Relaxed crystal structures

Li2In (Cmcm), relaxed in PBE:
{"group": "Cmcm", "cell": {"a": 4.738, "b": 10.019, "c": 4.747}, "sites": [["In", "4c", 0, 0.0891, 0.25], ["Li", "4c", 0, 0.4112, 0.25], ["Li", "4c", 0, 0.7569, 0.25]]}

Li3In2 (R-3m), relaxed in PBE:
{"group": "R-3m", "cell": {"a": 4.764, "c": 14.685}, "sites": [["In", "6c", 0, 0, 0.2086], ["Li", "3a", 0, 0, 0], ["Li", "6c", 0, 0, 0.4042]]}

Li14In5 (R-3m), relaxed in PBE:
{"group": "R-3m", "cell": {"a": 4.699, "c": 54.979}, "sites": [["In", "3a", 0, 0, 0], ["In", "6c", 0, 0, 0.2638], ["In", "6c", 0, 0, 0.473], ["Li", "6c", 0, 0, 0.0529], ["Li", "6c", 0, 0, 0.1062], ["Li", "6c", 0, 0, 0.1599], ["Li", "6c", 0, 0, 0.2116], ["Li", "6c", 0, 0, 0.3159], ["Li", "6c", 0, 0, 0.3684], ["Li", "6c", 0, 0, 0.4211]]}

Li3In (R-3m), relaxed in PBE:
{"group": "R-3m", "cell": {"a": 4.761, "c": 22.495}, "sites": [["In", "6c", 0, 0, 0.0667], ["Li", "6c", 0, 0, 0.1945], ["Li", "6c", 0, 0, 0.3169], ["Li", "6c", 0, 0, 0.4365]]}

Li3In (C2/m), relaxed in PBE:
{"group": "C2/m", "cell": {"a": 9.974, "b": 4.729, "c": 6.661, "beta": 108.88}, "sites": [["In", "4i", 0.1271, 0, 0.1935], ["Li", "4i", 0.3675, 0, 0.5569], ["Li", "4i", 0.6157, 0, 0.9321], ["Li", "4i", 0.8651, 0, 0.3003]]}

Li3In (P63/mmc), relaxed in PBE:
{"group": "P6_3/mmc", "cell": {"a": 5.977, "c": 4.881}, "sites": [["In", "2c", "1/3", "2/3", 0.25], ["Li", "6h", 0.8293, 0.6586, 0.25]]}

Li3In (P21/m), relaxed in PBE:
{"group": "P2_1/m", "cell": {"a": 5.779, "b": 4.724, "c": 5.597, "beta": 100.39}, "sites": [["In", "2e", 0.9207, 0.25, 0.1399], ["Li", "2e", 0.7397, 0.25, 0.6233], ["Li", "2e", 0.2129, 0.25, 0.6333], ["Li", "2e", 0.4156, 0.25, 0.1275]]}
